Relaxed surfaces of ScZrBi2 (R-3m)

Miller indices refer to the conventional cell with roughly a = 4.2 Å, c = 20.6 Å. A slab's termination, or an adsorbate's site, needn't be the most stable one. Unless it was free, the lattice is the bulk crystal's, which may come from another functional.

A (10-14) slab (6 Bi, 3 Sc and 3 Zr atoms), relaxed in RPBE with the first 4 atoms held:
12
Lattice="4.2604 0 0 0 8.6286 0 0 0 21.0799" pbc="T T F"
Sc 0 0 10.54
Bi 2.13 2.145 10.549
Zr 0 4.314 10.54
Bi 2.13 6.484 10.531
Bi 0 0.096 7.294
Bi 0 4.386 7.297
Zr 2.13 2.259 7.727
Sc 2.13 6.547 7.673
Sc 2.13 2.082 13.407
Zr 2.13 6.369 13.353
Bi 0 4.243 13.783
Bi 0 8.533 13.786

A (10-14) slab with N added as an adsorbate (12 Bi, 1 N, 6 Sc and 6 Zr atoms), relaxed in RPBE with the first 16 atoms held:
25
Lattice="8.5208 0 0 0 8.6286 0 0 0 21.0799" pbc="T T F"
Bi 0 0.096 6.044
Bi 4.26 0.096 6.044
Bi 0 4.386 6.047
Bi 4.26 4.386 6.047
Sc 2.13 6.547 6.423
Sc 6.391 6.547 6.423
Zr 2.13 2.259 6.477
Zr 6.391 2.259 6.477
Sc 0 0 9.29
Sc 4.26 0 9.29
Bi 2.13 2.145 9.299
Bi 6.391 2.145 9.299
Zr 0 4.314 9.29
Zr 4.26 4.314 9.29
Bi 2.13 6.484 9.281
Bi 6.391 6.484 9.281
Sc 1.725 2.181 12.133
Sc 6.782 2.181 12.135
Zr 2.526 6.43 12.199
Zr 5.982 6.43 12.199
Bi 4.254 3.85 12.4
Bi 4.254 0.453 12.48
Bi 8.514 8.377 12.544
Bi 8.515 4.557 12.552
N 4.254 6.697 13.178

A (10-14) slab with N added as an adsorbate (12 Bi, 1 N, 6 Sc and 6 Zr atoms), relaxed in RPBE with the first 16 atoms held:
25
Lattice="8.5208 0 0 0 8.6286 0 0 0 21.0799" pbc="T T F"
Bi 0 0.096 6.044
Bi 4.26 0.096 6.044
Bi 0 4.386 6.047
Bi 4.26 4.386 6.047
Sc 2.13 6.547 6.423
Sc 6.391 6.547 6.423
Zr 2.13 2.259 6.477
Zr 6.391 2.259 6.477
Sc 0 0 9.29
Sc 4.26 0 9.29
Bi 2.13 2.145 9.299
Bi 6.391 2.145 9.299
Zr 0 4.314 9.29
Zr 4.26 4.314 9.29
Bi 2.13 6.484 9.281
Bi 6.391 6.484 9.281
Sc 6.286 2.556 12.123
Zr 6.643 6.016 12.063
Zr 2.021 6.831 12.215
Sc 2.252 1.665 12.276
Bi 8.079 0.025 12.421
Bi 4.055 4.428 12.515
Bi 4.806 8.493 12.518
Bi 0.294 4.148 12.573
N 2.461 8.506 13.142

A (10-14) slab (12 Bi, 6 Sc and 6 Zr atoms), relaxed in RPBE with the first 16 atoms held:
24
Lattice="8.5208 0 0 0 8.6286 0 0 0 21.0799" pbc="T T F"
Bi 0 0.096 6.044
Bi 4.26 0.096 6.044
Bi 0 4.386 6.047
Bi 4.26 4.386 6.047
Sc 2.13 6.547 6.423
Sc 6.391 6.547 6.423
Zr 2.13 2.259 6.477
Zr 6.391 2.259 6.477
Sc 0 0 9.29
Sc 4.26 0 9.29
Bi 2.13 2.145 9.299
Bi 6.391 2.145 9.299
Zr 0 4.314 9.29
Zr 4.26 4.314 9.29
Bi 2.13 6.484 9.281
Bi 6.391 6.484 9.281
Zr 2.136 6.357 12.101
Zr 6.394 6.358 12.101
Sc 2.13 2.069 12.161
Sc 6.401 2.068 12.16
Bi 0.005 4.231 12.528
Bi 4.265 4.229 12.528
Bi 0.005 8.519 12.534
Bi 4.265 8.52 12.534
